Trigonal BaAs2B2O7 from first principles

This crystal was derived from BaSb2B2O7 (R32; itself a constructed crystal) by replacing Sb by As.

We optimised the atoms and lattice with plane-wave r2SCAN in our DFT code, keeping the symmetry. We then ran the hybrid HSE06 (our DFT code) on the result.

Computing times, on virtual CPUs of a shared AMD EPYC server
Method | k-points | One run
r2SCAN (our DFT code) | 7×7×7 | 80 s on 1 CPU
r2SCAN (VASP) | 7×7×7 | not given
r2SCAN+D3(BJ)-ATM (our DFT code) | 7×7×7 | 55 s on 1 CPU
OFR2 (VASP) | 7×7×7 | not given
HSE06 (our DFT code) | 4×4×4 | 38 s on 2 CPUs
DD-PBE0 (our DFT code) | 4×4×4 | 72 s on 2 CPUs
One run is the wall time to compute the 12-atom cell from scratch, at fixed geometry with those k-points, plus any analysis of its bands, orbitals and charges, which differs between methods. One run of DD-PBE0 (our DFT code) leaves out the run for its permittivity.

For the thermal conductivity, force constants were fitted to randomly displaced supercells, with k-meshes of their own, for the phonons' Boltzmann equation with three-phonon, four-phonon and isotope scattering. The crystal is perfect, ordered and at its 0 K volume, and conduction and scattering by electrons are left out. With r2SCAN or PBEsol, half of about 90 measured crystals came within a fifth and nine in ten within a factor of 2, not counting the softest and most anharmonic, for which no value is given. Heat that tunnels between modes is added, by Wigner's formula. Where vibrations are sensitive to thermal motion, as here, PBEsol has typically come out a sixth too low.

Property | Method and value
Band gap (eV) | r2SCAN gives 4.34, HSE06 gives 5.20
Formation energy (eV/atom) | r2SCAN gives −2.284
Volume per atom (Å³) | r2SCAN gives 12.83
Mean lattice thermal conductivity at 300 K (W/(m K)) | r2SCAN gives 2.59

In r2SCAN the gap is indirect; the valence edge is mainly O p; the conduction edge is mainly As p and O p.

At 0 K, r2SCAN finds no imaginary vibration at the zone centre.

The crystal is trigonal (R32). Its primitive cell in extended XYZ format, in Å:
12
Lattice="-2.4667 4.2725 0 2.4667 4.2725 0 2.4667 -1.4242 -7.3044" pbc="T T T"
B 2.467 1.424 -5.063
B 0 5.697 -2.242
O 2.467 1.424 -3.652
O 1.2 0.901 -5.659
O 1.086 4.861 -5.659
O 2.647 2.783 -5.659
O 0.181 4.338 -1.646
O 1.2 1.947 -1.646
O 1.086 6.533 -1.646
As 0 2.848 -2.602
As 2.467 4.272 -4.703
Ba 0 0 0